Relaxed point defects in LaCdAsO (R-3m)

Each is one defect in a periodic cell, named by the atoms that it adds and removes. Nearby atoms may have rearranged, and its site needn't be the most stable one. Unless it was free, the lattice is the bulk crystal's, which may come from another functional.

One O vacancy (As14Cd14La14O13, charge +2), loosely relaxed in r2SCAN:
55
Lattice="8.5293 7.3866 0 -2.1323 11.0798 0 0 4.9244 10.903" pbc="T T T"
Cd 0.013 12.31 0.932
Cd 6.416 15.977 0.941
Cd -0.018 4.939 0.956
Cd 4.232 4.908 0.989
Cd 2.174 8.622 0.989
Cd 6.404 8.594 0.975
Cd 4.271 12.318 0.999
As 0.009 2.468 1.869
As 2.112 6.149 1.927
As 0.009 9.833 1.87
As 4.296 9.846 1.944
As 2.126 13.521 1.935
As 6.401 13.543 1.941
As 4.273 17.199 1.878
La 6.405 18.464 3.823
La 2.098 3.702 3.977
La 4.271 7.349 3.976
La 0.009 7.41 3.984
La 2.142 11.049 3.977
La 6.419 11.095 3.983
La 4.234 14.767 3.978
O 0.023 4.865 4.605
O 2.078 8.635 4.596
O 4.273 12.319 4.562
O 2.168 16.056 4.59
O 6.583 8.489 4.725
O -0.198 12.212 4.729
O 6.425 16.206 4.725
O -0.039 7.293 6.296
O 4.213 7.465 6.289
O 2.174 11.147 6.288
O 6.32 11.073 6.294
O 4.302 14.724 6.293
O 0.111 14.788 6.288
La 0.037 4.898 6.923
La 2.096 8.618 6.915
La 4.269 12.314 6.893
La 2.161 16.05 6.913
La 6.164 8.762 6.989
La 0.253 12.461 6.987
La 6.403 15.734 6.995
As -0.049 9.888 8.867
As 4.303 17.268 8.897
As 6.4 20.879 8.864
As 2.135 6.165 8.957
As 4.19 9.869 9.022
As 6.417 13.486 9.017
As 2.183 13.601 9.025
Cd 0.011 7.422 9.903
Cd 6.405 11.007 9.931
Cd 2.058 11.112 9.94
Cd -0.024 14.769 9.905
Cd 4.325 14.821 9.949
Cd 2.147 18.45 9.924
Cd 6.392 18.468 9.936

One O vacancy (As14Cd14La14O13, charge +1, atomic moments summing to 0.3 μB), relaxed in r2SCAN:
55
Lattice="8.5293 7.3866 0 -2.1323 11.0798 0 0 4.9244 10.903" pbc="T T T"
Cd 6.413 15.983 0.943
Cd -0.005 4.929 0.955
Cd 4.249 4.921 0.989
Cd 2.155 8.621 0.985
Cd 6.401 8.604 0.979
Cd 0.01 12.313 0.954
Cd 4.274 12.315 0.969
As 0.007 2.461 1.902
As 2.122 6.152 1.936
As 0.002 9.841 1.899
As 4.28 9.847 1.938
As 2.137 13.53 1.929
As 6.404 13.536 1.924
As 4.28 17.212 1.905
La 6.398 18.463 3.904
La 2.103 3.686 3.98
La 0.002 7.406 3.985
La 4.281 7.362 3.979
La 2.129 11.062 3.979
La 6.405 11.084 3.98
La 4.25 14.762 3.98
O 0.016 4.869 4.604
O 2.082 8.638 4.6
O 4.27 12.321 4.573
O 2.174 16.045 4.595
O 6.49 8.549 4.659
O -0.102 12.272 4.661
O 6.423 16.112 4.668
O -0.021 7.316 6.3
O 4.225 7.441 6.294
O 2.162 11.125 6.294
O 6.345 11.076 6.297
O 4.287 14.734 6.297
O 0.078 14.784 6.296
La 0.026 4.911 6.914
La 2.12 8.62 6.91
La 4.27 12.313 6.896
La 2.152 16.029 6.907
La 6.233 8.725 6.959
La 0.177 12.415 6.959
La 6.404 15.807 6.961
As -0.019 9.866 8.919
As 4.279 17.253 8.927
As 6.4 20.909 8.911
As 2.134 6.163 8.967
As 4.22 9.867 9.012
As 6.406 13.507 9.009
As 2.16 13.581 9.011
Cd 0.006 7.402 9.919
Cd 6.406 11.036 9.94
Cd 2.09 11.101 9.941
Cd -0.018 14.774 9.92
Cd 4.298 14.802 9.94
Cd 2.139 18.458 9.927
Cd 6.395 18.466 9.896

One As vacancy (As13Cd14La14O14, charge -3), loosely relaxed in r2SCAN:
55
Lattice="8.5293 7.3866 0 -2.1323 11.0798 0 0 4.9244 10.903" pbc="T T T"
Cd 4.182 4.819 1.043
Cd -0.326 4.865 1.009
Cd 6.33 8.693 1.017
Cd 0.18 12.26 1.033
Cd 6.209 15.768 1.006
Cd 2.199 8.637 1.05
As 1.969 6.1 1.813
As -0.106 9.727 1.817
As 4.253 10.133 1.834
Cd 5.811 13.215 1.849
As 2.497 13.379 1.791
As 0.097 2.358 1.863
As 4.172 17.282 1.869
La -0.133 7.298 3.931
La 4.21 7.401 3.935
La 6.357 18.434 3.944
La 2.128 3.663 3.968
La 6.411 11 4.022
La 2.124 11.071 3.971
La 4.178 14.804 4.029
O 2.1 8.611 4.538
O -0.006 4.834 4.584
O 6.362 8.568 4.597
O 0.026 12.321 4.565
O 2.071 16.038 4.588
O 6.357 16.017 4.585
O 4.137 12.264 4.666
O -0.038 7.309 6.22
O 4.188 7.401 6.249
O 6.408 18.477 6.231
O 2.101 11.036 6.292
O 6.35 11.112 6.31
O 4.216 14.743 6.311
O 0.016 14.778 6.27
La -0.012 4.908 6.911
La 2.103 8.61 6.864
La -0.022 12.286 6.898
La 4.235 12.301 6.938
La 2.099 16.032 6.926
La 6.384 16.014 6.906
La 4.255 19.655 6.917
As -0.026 9.838 8.803
As 4.311 17.264 8.77
As 6.356 20.924 8.794
As 2.165 6.159 8.996
As 4.229 9.822 8.996
As 2.131 13.574 9.014
As 6.361 13.578 9.011
Cd 0.025 7.41 9.914
Cd 2.046 11.055 9.899
Cd 6.395 11.072 9.911
Cd -0.101 14.721 9.909
Cd 4.242 14.968 10
Cd 2.292 18.39 9.969
Cd 6.368 18.451 9.967

One As vacancy (As13Cd14La14O14, charge +1), loosely relaxed in r2SCAN:
55
Lattice="8.5293 7.3866 0 -2.1323 11.0798 0 0 4.9244 10.903" pbc="T T T"
Cd 4.193 4.9 0.987
Cd -0.265 5.073 0.975
Cd 6.431 8.58 0.984
Cd 2.168 8.663 0.967
Cd 0.024 12.289 0.974
Cd 4.583 12.473 0.999
Cd 6.381 15.699 0.989
As 0.008 2.547 1.893
As 2.027 6.163 1.883
As -0.061 9.766 1.898
As 4.325 9.937 1.891
As 2.249 13.483 1.885
As 4.281 17.137 1.893
La 2.116 3.692 3.972
La 0.055 7.42 4.03
La 4.263 7.39 3.983
La 6.399 11.009 4.046
La 2.137 11.082 3.97
La 4.2 14.799 4.032
La 6.393 18.461 3.964
O -0.066 4.959 4.579
O 2.126 8.618 4.592
O 6.392 8.625 4.593
O 0 12.317 4.564
O 4.341 12.359 4.585
O 6.397 15.903 4.577
O 2.133 16.003 4.592
O 6.397 18.434 6.249
O 0.049 7.408 6.314
O 4.257 7.384 6.284
O 2.156 11.098 6.267
O 6.409 11.052 6.319
O -0.022 14.785 6.269
O 4.232 14.792 6.314
La -0.004 4.945 6.916
La 2.162 8.643 6.939
La 0.009 12.321 6.889
La 4.284 12.324 6.925
La 2.121 16.017 6.936
La 6.408 16 6.912
La 4.276 19.675 6.934
As 2.132 6.166 8.99
As 4.261 9.848 8.99
As -0.025 9.879 8.964
As 2.127 13.555 8.972
As 6.401 13.552 8.98
As 4.292 17.254 8.968
As 6.391 20.912 8.972
Cd 0.006 7.416 9.925
Cd 2.114 11.082 9.92
Cd 6.399 11.075 9.926
Cd -0.021 14.763 9.925
Cd 4.266 14.794 9.924
Cd 2.158 18.449 9.933
Cd 6.401 18.475 9.965

One As vacancy (As13Cd14La14O14, charge -1), loosely relaxed in r2SCAN:
55
Lattice="8.5293 7.3866 0 -2.1323 11.0798 0 0 4.9244 10.903" pbc="T T T"
Cd -0.495 4.999 0.92
Cd 4.158 4.907 1.029
Cd 6.411 8.608 1.021
Cd 2.141 8.668 1.006
Cd 0.089 12.281 0.981
Cd 4.941 12.607 1.101
Cd 6.307 15.298 1.587
As 1.903 6.13 1.807
As 4.3 10.008 1.849
As 2.372 13.456 1.818
As 0.053 2.513 1.856
As -0.118 9.766 1.881
As 4.229 17.199 1.911
La 2.11 3.704 3.967
La 0.029 7.419 4.044
La 4.257 7.402 3.954
La 2.13 11.095 3.962
La 6.4 11.051 4.032
La 6.382 18.471 3.965
La 4.184 14.811 4.055
O 0.035 12.339 4.546
O -0.053 4.927 4.564
O 2.127 8.631 4.564
O 6.368 8.667 4.574
O 4.344 12.359 4.568
O 2.077 16.037 4.576
O 6.397 16.047 4.647
O 2.204 11.109 6.248
O 6.394 18.532 6.244
O 0.044 7.331 6.307
O 4.256 7.401 6.257
O 6.395 11.089 6.309
O -0.026 14.789 6.26
O 4.202 14.759 6.33
La -0.001 4.921 6.921
La 2.178 8.631 6.905
La 0.002 12.335 6.879
La 4.275 12.327 6.916
La 2.118 16.028 6.922
La 6.407 16.026 6.928
La 4.281 19.698 6.914
As 0.047 9.838 8.758
As 4.283 17.246 8.845
As 6.387 20.895 8.933
As 2.154 6.142 8.999
As 4.277 9.869 9.007
As 6.396 13.538 9.006
As 2.113 13.576 8.993
Cd 6.458 18.421 9.784
Cd 0.022 7.432 9.894
Cd 2.076 11.073 9.9
Cd 4.26 14.849 9.936
Cd 2.215 18.444 9.923
Cd 6.472 11.034 10.021
Cd -0.099 14.714 9.988

One As vacancy (As13Cd14La14O14, charge -2, atomic moments summing to 0.4 μB), loosely relaxed in r2SCAN:
55
Lattice="8.5293 7.3866 0 -2.1323 11.0798 0 0 4.9244 10.903" pbc="T T T"
Cd 4.179 4.836 1.028
Cd 2.188 8.642 1.033
Cd 6.369 8.658 1.02
Cd 0.155 12.236 1.01
Cd 6.213 15.61 1.023
Cd -0.446 4.966 1.211
Cd 5.373 12.914 1.552
As 1.967 6.103 1.84
As -0.13 9.699 1.824
As 4.286 10.065 1.842
As 2.458 13.403 1.801
As 0.106 2.384 1.893
As 4.205 17.235 1.872
La 4.224 7.395 3.947
La 6.373 18.43 3.931
La 2.138 3.669 3.974
La -0.037 7.352 3.986
La 6.407 11.004 4.041
La 2.141 11.075 3.985
La 4.201 14.8 4.042
O 2.081 8.612 4.539
O -0.013 4.883 4.593
O 6.367 8.579 4.577
O 0.054 12.323 4.554
O 4.21 12.292 4.638
O 6.375 15.949 4.568
O 2.116 16.022 4.568
O 4.185 7.407 6.244
O 6.427 18.458 6.21
O 0.005 7.366 6.268
O 2.129 11.045 6.296
O 6.348 11.114 6.317
O 0.031 14.795 6.257
O 4.231 14.75 6.316
La 0.003 4.934 6.914
La 2.118 8.625 6.892
La 0 12.303 6.884
La 4.256 12.311 6.937
La 2.118 16.031 6.912
La 6.399 16.019 6.9
La 4.261 19.677 6.905
As 4.298 17.269 8.771
As 6.367 20.97 8.753
As -0.044 9.873 8.905
As 2.15 6.166 9
As 4.241 9.837 9
As 2.132 13.581 9.001
As 6.382 13.588 9.009
Cd 2.055 11.07 9.926
Cd 6.418 11.076 9.919
Cd -0.097 14.72 9.914
Cd 6.348 18.537 9.879
Cd 0.024 7.444 9.966
Cd 4.252 14.946 9.98
Cd 2.268 18.399 9.952

One La vacancy (As14Cd14La13O14, charge -3), loosely relaxed in r2SCAN:
55
Lattice="8.5293 7.3866 0 -2.1323 11.0798 0 0 4.9244 10.903" pbc="T T T"
Cd 4.272 12.313 0.899
Cd 0.01 4.881 0.963
Cd 4.315 4.945 0.957
Cd 2.093 8.63 0.962
Cd 6.439 8.609 1.049
Cd 6.399 16.049 1.046
Cd -0.034 12.285 1.066
As 4.262 9.851 1.831
As 2.149 13.536 1.846
As 6.397 13.534 1.829
As 2.142 6.145 1.855
As 4.271 17.239 1.949
As 0.002 2.457 1.976
As 0.001 9.838 1.97
La 2.169 3.696 3.982
La -0.023 7.339 3.983
La 4.231 7.414 3.988
La 2.159 11.089 3.999
La 6.36 11.104 3.99
La 4.258 14.739 3.991
O 0.003 4.972 4.564
O 2.176 8.588 4.565
O 4.261 12.313 4.586
O 2.101 15.981 4.567
O 5.892 8.929 4.669
O 0.5 12.586 4.662
O 6.381 15.424 4.675
O 4.219 7.273 6.316
O 0.117 7.398 6.313
O 2.188 10.971 6.313
O 6.451 11.201 6.312
O 4.157 14.761 6.321
O -0.07 14.866 6.311
O 6.393 18.474 6.459
La -0.063 12.273 6.825
La 6.395 16.08 6.832
La 4.342 19.673 6.821
La 0.012 4.969 6.896
La 2.167 8.593 6.894
La 4.279 12.321 6.916
La 2.097 15.994 6.894
As 0.004 9.847 8.937
As 4.306 9.85 8.925
As 2.097 13.52 8.928
As 4.25 17.241 8.927
As 2.11 6.152 9.023
As 6.392 13.578 8.956
As 6.392 20.959 8.965
Cd 2.147 11.056 9.894
Cd 4.238 14.762 9.898
Cd 2.117 18.469 9.916
Cd 6.402 18.482 9.88
Cd -0.014 7.399 9.986
Cd 6.404 11.108 9.962
Cd -0.006 14.763 9.984

One Cd vacancy (As14Cd13La14O14, charge -2), relaxed in r2SCAN:
55
Lattice="8.5293 7.3866 0 -2.1323 11.0798 0 0 4.9244 10.903" pbc="T T T"
Cd -0.167 5.024 0.845
Cd 4.453 12.409 0.831
Cd 6.394 15.789 0.837
Cd 4.256 4.921 0.986
Cd 2.15 8.618 0.978
Cd 6.405 8.606 0.979
Cd 0.01 12.3 0.982
As 0.013 2.502 1.896
As 2.094 6.131 1.909
As -0.037 9.804 1.896
As 4.277 9.888 1.902
As 2.188 13.501 1.893
As 4.304 17.191 1.901
As 6.403 13.528 2.136
La 2.132 3.688 4.003
La -0.013 7.375 4.012
La 4.26 7.388 3.993
La 2.123 11.071 3.992
La 6.394 11.074 4.005
La 4.267 14.768 4.004
La 6.387 18.459 3.971
O 0.037 4.892 4.638
O 2.148 8.633 4.611
O 6.393 8.602 4.601
O 0.01 12.311 4.59
O 4.232 12.289 4.628
O 2.129 16.019 4.611
O 6.396 16.04 4.624
O 0.011 7.402 6.314
O 4.273 7.382 6.306
O 2.123 11.073 6.315
O 6.398 11.085 6.315
O 0.005 14.758 6.317
O 4.265 14.767 6.313
O 6.4 18.487 6.27
La 0.019 4.89 6.948
La 2.117 8.641 6.938
La -0.01 12.308 6.932
La 4.267 12.315 6.921
La 2.17 16.031 6.938
La 6.418 16.049 6.943
La 4.294 19.68 6.937
As 2.135 6.164 8.98
As -0.128 9.942 9.002
As 4.268 9.861 8.993
As 2.131 13.549 8.987
As 6.397 13.563 8.99
As 4.378 17.314 8.985
As 6.393 20.794 8.996
Cd 0.015 7.47 9.881
Cd 2.077 11.039 9.883
Cd 6.463 11.067 9.882
Cd -0.069 14.749 9.883
Cd 4.249 14.848 9.882
Cd 2.187 18.429 9.883

One interstitial O atom (As14Cd14La14O15, charge -2), loosely relaxed in r2SCAN:
57
Lattice="8.5293 7.3866 0 -2.1323 11.0798 0 0 4.9244 10.903" pbc="T T T"
Cd 2.062 8.568 0.876
Cd 6.361 8.586 0.887
Cd -0.082 12.278 0.945
Cd 4.224 12.312 0.881
Cd -0.033 4.9 0.95
Cd 4.232 4.874 0.999
Cd 6.348 15.959 0.963
As 4.204 9.82 1.762
As -0.077 2.437 1.88
As 2.111 6.132 1.888
As -0.027 9.807 1.865
As 2.076 13.464 1.876
As 6.342 13.475 1.889
As 4.209 17.226 1.899
La 2.076 3.651 3.968
La -0.096 7.3 3.972
La 4.207 7.598 4.017
La 2.251 10.944 4.006
La 6.131 10.922 4.007
La 4.18 14.783 3.963
La 6.394 18.426 3.968
O 1.91 8.481 4.539
O 6.501 8.514 4.523
O -0.111 12.315 4.549
O 4.186 12.451 4.516
O 6.335 15.991 4.545
O 0.081 4.937 4.554
O 2.067 15.841 4.563
O 4.193 9.799 5.252
O 4.262 7.208 6.299
O -0.185 7.303 6.277
O 1.965 11.113 6.3
O 6.46 11.129 6.286
O -0.051 14.722 6.29
O 4.241 14.782 6.282
O 6.373 18.411 6.283
La -0.024 4.931 6.85
La 6.252 8.647 6.82
La 2.259 8.696 6.806
La 4.228 12.144 6.807
La -0.087 12.29 6.85
La 2.105 15.931 6.852
La 6.358 15.968 6.861
As 2.081 6.159 8.912
As -0.023 9.811 8.926
As 2.076 13.485 8.913
As 6.329 13.5 8.928
As 4.218 17.246 8.923
As 4.231 9.821 8.985
As 6.329 20.908 8.952
Cd 4.198 14.756 9.807
Cd -0.062 7.354 9.874
Cd 2.083 11.036 9.921
Cd 6.358 11.055 9.932
Cd -0.054 14.763 9.86
Cd 2.068 18.417 9.913
Cd 6.378 18.433 9.873

One interstitial As atom (As15Cd14La14O14, charge +1), loosely relaxed in r2SCAN:
57
Lattice="8.5293 7.3866 0 -2.1323 11.0798 0 0 4.9244 10.903" pbc="T T T"
Cd -0.085 4.624 0.916
Cd 4.25 4.829 0.928
Cd 6.361 8.585 0.946
Cd 2.315 8.738 0.901
Cd 4.221 12.248 0.901
Cd 0.016 12.349 0.925
Cd 6.112 16.13 0.898
As -0.056 7.338 1.205
As 2.131 6.084 1.902
As -0.053 9.89 1.893
As 2.156 13.491 1.948
As 6.301 13.512 1.948
As -0.012 2.321 1.97
As 4.316 9.849 2.009
As 4.115 17.253 1.998
La 2.084 3.646 4.03
La 4.198 7.375 4.039
La 2.095 11.065 4.021
La 6.379 11.052 4.029
La 4.209 14.76 4.021
La 6.341 18.418 4.048
La -0.038 7.368 4.102
O -0.019 4.886 4.641
O 2.081 8.598 4.641
O 6.367 8.598 4.628
O -0.028 12.271 4.622
O 4.232 12.313 4.607
O 2.069 15.983 4.607
O 6.364 15.997 4.646
O 4.23 7.371 6.33
O 2.105 11.073 6.324
O 6.344 11.06 6.319
O -0.023 14.716 6.33
O 4.228 14.761 6.32
O 6.362 18.451 6.342
O -0.04 7.343 6.417
La -0.025 4.899 6.941
La -0.023 12.286 6.929
La 4.236 12.293 6.909
La 2.112 15.986 6.912
La 4.221 19.689 6.927
La 2.102 8.604 6.95
La 6.371 15.989 6.951
As 2.132 6.129 8.974
As -0.036 9.795 8.989
As 4.203 9.818 8.972
As 2.124 13.537 8.983
As 6.362 13.525 8.985
As 4.232 17.239 8.978
As 6.32 20.944 8.98
Cd -0.012 7.299 9.875
Cd 2.084 11.062 9.903
Cd 6.28 11.08 9.87
Cd -0.039 14.743 9.893
Cd 4.268 14.781 9.863
Cd 2.11 18.446 9.929
Cd 6.38 18.467 9.863

One interstitial As atom (As15Cd14La14O14, charge +3), relaxed in r2SCAN:
57
Lattice="8.5293 7.3866 0 -2.1323 11.0798 0 0 4.9244 10.903" pbc="T T T"
As 6.389 11.054 0.812
Cd 4.271 4.916 0.943
Cd 0.311 5.15 0.9
Cd 6.41 8.225 0.917
Cd 2.142 8.673 0.882
Cd -0.058 12.281 0.882
Cd 3.939 12.517 0.901
Cd 6.493 15.974 0.886
As -0.115 2.533 1.892
As 0.022 9.848 1.933
As 4.41 9.904 1.904
As 6.373 13.423 1.877
As 2.285 6.287 2.01
As 1.931 13.587 2.006
As 4.343 17.009 1.973
La 0.02 7.398 4.043
La 2.1 11.101 4.037
La 6.383 18.422 4.045
La 2.105 3.744 4.059
La 4.317 7.374 4.062
La 4.228 14.725 4.075
La 6.397 11.077 4.164
O -0.023 4.94 4.632
O 6.427 8.622 4.638
O 2.162 8.652 4.601
O -0.056 12.323 4.602
O 4.267 12.299 4.636
O 2.143 16.004 4.638
O 6.41 15.959 4.624
O 0.021 7.41 6.337
O 4.281 7.385 6.339
O 2.106 11.099 6.323
O 0 14.791 6.335
O 6.397 18.41 6.34
O 6.399 11.069 6.412
O 4.275 14.767 6.363
La 2.154 8.644 6.91
La -0.005 12.318 6.906
La 2.138 16.012 6.938
La 6.42 15.99 6.93
La 0.019 4.942 6.95
La 4.253 12.311 6.953
La 4.284 19.679 6.956
As 2.12 6.139 8.961
As 4.266 9.847 8.967
As 0.048 9.882 9.034
As 6.398 13.489 9.038
As 2.104 13.566 8.976
As 4.216 17.268 9.043
As 6.436 20.94 8.958
Cd 0.025 7.383 9.826
Cd 4.241 14.756 9.814
Cd 6.398 18.496 9.822
Cd 6.414 10.968 9.861
Cd 2.217 11.131 9.862
Cd -0.001 14.785 9.926
Cd 2.029 18.51 9.868

One interstitial As atom (As15Cd14La14O14, charge -1), loosely relaxed in r2SCAN:
57
Lattice="8.5293 7.3866 0 -2.1323 11.0798 0 0 4.9244 10.903" pbc="T T T"
Cd 0.169 12.21 0.84
Cd 0.039 4.902 0.932
Cd 4.273 4.931 0.859
Cd 4.339 12.277 0.947
Cd 6.422 8.643 1.004
Cd 6.371 15.858 1.015
Cd 2.223 8.639 1.125
As 0.204 2.359 1.712
As 2.207 13.539 1.777
As 2.192 6.129 1.863
As -0.014 9.777 1.869
As 4.248 17.205 1.854
As 6.43 13.411 2.071
As 4.355 9.974 2.219
La 7.197 10.833 3.917
La 0.014 7.334 3.992
La 4.259 7.446 4.029
La 1.728 11.148 4.007
La 4.126 14.826 4.004
La 6.367 18.273 3.96
La 0.311 14.695 4.053
O 0.372 4.988 4.546
O 6.542 8.192 4.528
O 1.962 8.54 4.568
O -0.293 12.354 4.58
O 6.408 15.938 4.578
O 2.197 16.155 4.565
As 4.482 10.599 4.673
O 2.485 13.324 4.986
O 7.525 10.477 6.117
O -0.041 7.313 6.335
O 4.187 7.323 6.319
O 1.677 11.016 6.385
O 0.133 14.812 6.379
O 4.312 14.869 6.354
O 6.407 18.315 6.357
La 3.62 12.511 6.783
La 4.332 19.645 6.813
La 0.207 4.908 6.915
La 2.129 8.651 6.854
La -0.221 12.332 6.912
La 6.433 15.939 6.908
La 2.157 16.064 6.907
As 4.263 9.95 8.752
As 2.183 6.17 8.939
As 0.007 9.839 9.002
As 6.373 13.481 9.002
As 4.275 17.267 9.024
As 6.334 20.864 9.1
As 2.048 13.584 9.156
Cd 4.271 14.776 9.714
Cd 0.01 7.346 9.832
Cd 2.14 18.597 9.832
Cd 6.344 11.044 9.925
Cd 2.156 11.052 9.921
Cd -0.121 14.791 9.947
Cd 6.436 18.397 10.014

One interstitial As atom (As15Cd14La14O14, charge -3), loosely relaxed in r2SCAN:
57
Lattice="8.5293 7.3866 0 -2.1323 11.0798 0 0 4.9244 10.903" pbc="T T T"
Cd 4.252 4.942 0.831
Cd 6.402 8.579 0.878
Cd 0.107 12.247 0.888
Cd 0 4.905 0.981
Cd 2.19 8.598 1.024
Cd 4.292 12.301 0.967
Cd 6.402 15.877 1.04
As 0.094 2.352 1.728
As 2.164 13.553 1.807
As 4.258 17.205 1.839
As 2.159 6.118 1.907
As 0.03 9.8 1.904
As 4.338 9.856 1.869
As 6.379 13.42 2.102
La 6.43 18.325 3.95
La 0.027 7.351 3.991
La 4.271 7.536 4.019
La 6.951 10.77 3.976
La 0.2 14.748 3.999
La 4.117 14.894 3.992
La 1.996 11.183 4.054
O 0.217 5 4.525
O 6.547 8.178 4.488
O 2.013 8.506 4.548
O -0.182 12.396 4.504
O 2.157 16.133 4.532
O 6.433 15.983 4.553
O 2.761 13.221 4.958
As 4.558 10.437 5.386
O 7.877 10.241 6.004
O 4.225 7.272 6.342
O -0.008 7.365 6.308
O 0.129 14.873 6.311
O 4.321 15.004 6.332
O 6.443 18.315 6.327
O 1.531 10.975 6.354
La 2.172 8.731 6.831
La -0.245 12.372 6.846
La 4.337 19.652 6.844
La 0.189 4.874 6.863
La 3.775 12.643 6.916
La 6.458 15.975 6.883
La 2.155 16.102 6.896
As 6.326 13.457 8.775
As 2.126 6.183 8.947
As 4.236 9.923 8.889
As 4.257 17.219 8.999
As -0.039 9.843 9.051
As 1.987 13.588 9.071
As 6.349 20.867 9.124
Cd -0.088 7.327 9.793
Cd 2.102 11.076 9.937
Cd 6.36 11.078 9.887
Cd 4.259 14.722 9.94
Cd 2.133 18.536 9.861
Cd -0.112 14.817 9.978
Cd 6.37 18.392 10.026

One interstitial As atom (As15Cd14La14O14, charge -2, atomic moments summing to 0.6 μB), loosely relaxed in r2SCAN:
57
Lattice="8.5293 7.3866 0 -2.1323 11.0798 0 0 4.9244 10.903" pbc="T T T"
Cd 4.272 4.946 0.825
Cd 6.399 8.603 0.913
Cd 0.12 12.25 0.88
Cd -0.003 4.895 0.963
Cd 4.306 12.287 0.975
Cd 6.401 15.872 1.032
Cd 2.183 8.608 1.059
As 0.112 2.353 1.738
As 2.178 13.564 1.769
As 4.257 17.21 1.821
As 2.169 6.108 1.862
As 0.021 9.805 1.906
As 4.331 9.866 1.977
As 6.388 13.416 2.099
La 6.422 18.318 3.934
La 0.019 7.348 3.984
La 4.258 7.487 4.017
La 7.009 10.781 3.961
La 0.214 14.732 3.999
La 4.124 14.896 3.98
La 1.956 11.18 4.054
O 0.242 4.994 4.515
O 6.534 8.174 4.483
O 2.011 8.496 4.549
O -0.182 12.388 4.509
O 2.159 16.126 4.532
O 6.427 15.973 4.55
O 2.754 13.219 4.942
As 4.559 10.423 5.419
O 7.862 10.248 6.002
O -0.021 7.342 6.304
O 4.22 7.268 6.339
O 0.133 14.864 6.316
O 4.316 14.992 6.331
O 6.451 18.307 6.314
O 1.551 10.98 6.359
La 2.131 8.698 6.836
La 4.375 19.605 6.83
La 0.198 4.87 6.867
La -0.245 12.363 6.851
La 3.721 12.691 6.925
La 6.457 15.966 6.884
La 2.145 16.106 6.905
As 4.232 9.948 8.791
As 6.311 13.48 8.837
As 2.129 6.192 8.947
As -0.034 9.845 9.039
As 4.267 17.223 9.007
As 1.991 13.614 9.121
As 6.34 20.873 9.119
Cd -0.077 7.336 9.804
Cd 2.144 18.557 9.825
Cd 2.103 11.088 9.92
Cd 6.346 11.075 9.876
Cd -0.135 14.831 9.985
Cd 4.253 14.752 9.963
Cd 6.383 18.402 10.024

One interstitial La atom (As14Cd14La15O14, charge +3), loosely relaxed in r2SCAN:
57
Lattice="8.5293 7.3866 0 -2.1323 11.0798 0 0 4.9244 10.903" pbc="T T T"
Cd 6.407 8.611 0.915
Cd 4.277 4.881 0.969
Cd 0.044 12.336 0.963
Cd 4.236 12.329 0.96
Cd -0.022 4.586 1.143
Cd 6.114 16.185 1.138
Cd 2.434 8.769 1.165
As 2.105 6.142 1.802
As 0.018 9.816 1.805
As 6.411 13.568 1.81
As 2.143 13.536 1.938
As 0.022 2.253 2.01
As 4.447 9.948 2.009
As 4.092 17.318 2.018
La 2.128 3.673 3.996
La -0.016 7.389 4.042
La 4.24 7.403 4.026
La 2.148 11.107 3.997
La 6.431 11.081 4.033
La 4.237 14.758 4.007
La 6.389 18.43 4.027
O 0.025 4.962 4.584
O 2.096 8.644 4.566
O 6.421 8.607 4.613
O 0.018 12.296 4.586
O 4.284 12.32 4.598
O 2.088 15.988 4.584
O 6.402 15.981 4.585
O -0.012 7.404 6.317
O 4.244 7.401 6.289
O 2.128 11.108 6.316
O 6.448 11.098 6.314
O -0.017 14.735 6.317
O 4.253 14.766 6.303
O 6.43 18.444 6.332
La 0.009 4.947 6.905
La 2.146 8.659 6.872
La 0.016 12.31 6.862
La 4.296 12.325 6.893
La 2.107 16.007 6.864
La 6.39 15.983 6.904
La 4.291 19.684 6.879
As 2.111 6.37 8.896
As 4.442 9.764 8.881
As 4.089 17.139 8.891
As 6.388 13.552 8.96
As -0.011 9.881 9.096
As 2.122 13.524 9.085
As 6.428 20.946 9.098
Cd 6.1 18.318 9.738
Cd 2.421 10.903 9.764
Cd 0.027 15.114 9.754
Cd -0.046 7.364 9.937
Cd 6.39 11.126 9.928
Cd 4.297 14.76 9.943
Cd 2.127 18.474 9.984
La 0.006 12.314 10.899

One interstitial La atom (As14Cd14La15O14, charge +2, atomic moments summing to 0.5 μB), relaxed in r2SCAN:
57
Lattice="8.5293 7.3866 0 -2.1323 11.0798 0 0 4.9244 10.903" pbc="T T T"
Cd 6.404 8.614 0.912
Cd 4.267 4.885 0.991
Cd 0.043 12.329 0.973
Cd 4.263 12.331 0.953
Cd 0.018 4.598 1.126
Cd 6.14 16.209 1.104
Cd 2.413 8.764 1.2
As 6.428 13.575 1.795
As 2.127 6.144 1.876
As 0.025 9.841 1.863
As 2.158 13.528 1.93
As 0.023 2.268 1.999
As 4.44 9.946 2.011
As 4.11 17.315 2.008
La 2.134 3.679 3.999
La 0.013 7.394 4.012
La 4.245 7.395 4.026
La 2.134 11.116 4.009
La 6.43 11.088 4.03
La 4.247 14.755 4.003
La 6.397 18.428 4.021
O 0.013 4.947 4.587
O 2.107 8.648 4.578
O 6.426 8.623 4.612
O 0.018 12.306 4.594
O 4.292 12.332 4.596
O 2.106 15.982 4.584
O 6.393 15.977 4.579
O -0.012 7.394 6.307
O 4.24 7.385 6.289
O 2.14 11.11 6.321
O 6.429 11.103 6.315
O -0.006 14.753 6.317
O 4.245 14.755 6.302
O 6.425 18.44 6.321
La 0.003 4.941 6.905
La 2.136 8.66 6.879
La -0.007 12.306 6.888
La 4.285 12.33 6.895
La 2.107 15.998 6.868
La 6.403 15.974 6.892
La 4.289 19.691 6.876
As 2.111 6.356 8.904
As 4.424 9.769 8.89
As 4.093 17.138 8.89
As -0.021 9.855 9.038
As 6.373 13.561 8.964
As 6.408 20.946 9.027
As 2.106 13.516 9.103
Cd 6.119 18.323 9.703
Cd 2.392 10.876 9.795
Cd -0.009 15.104 9.773
Cd -0.045 7.37 9.929
Cd 6.399 11.124 9.906
Cd 4.271 14.756 9.952
Cd 2.13 18.472 9.988
La 0.002 12.314 10.9
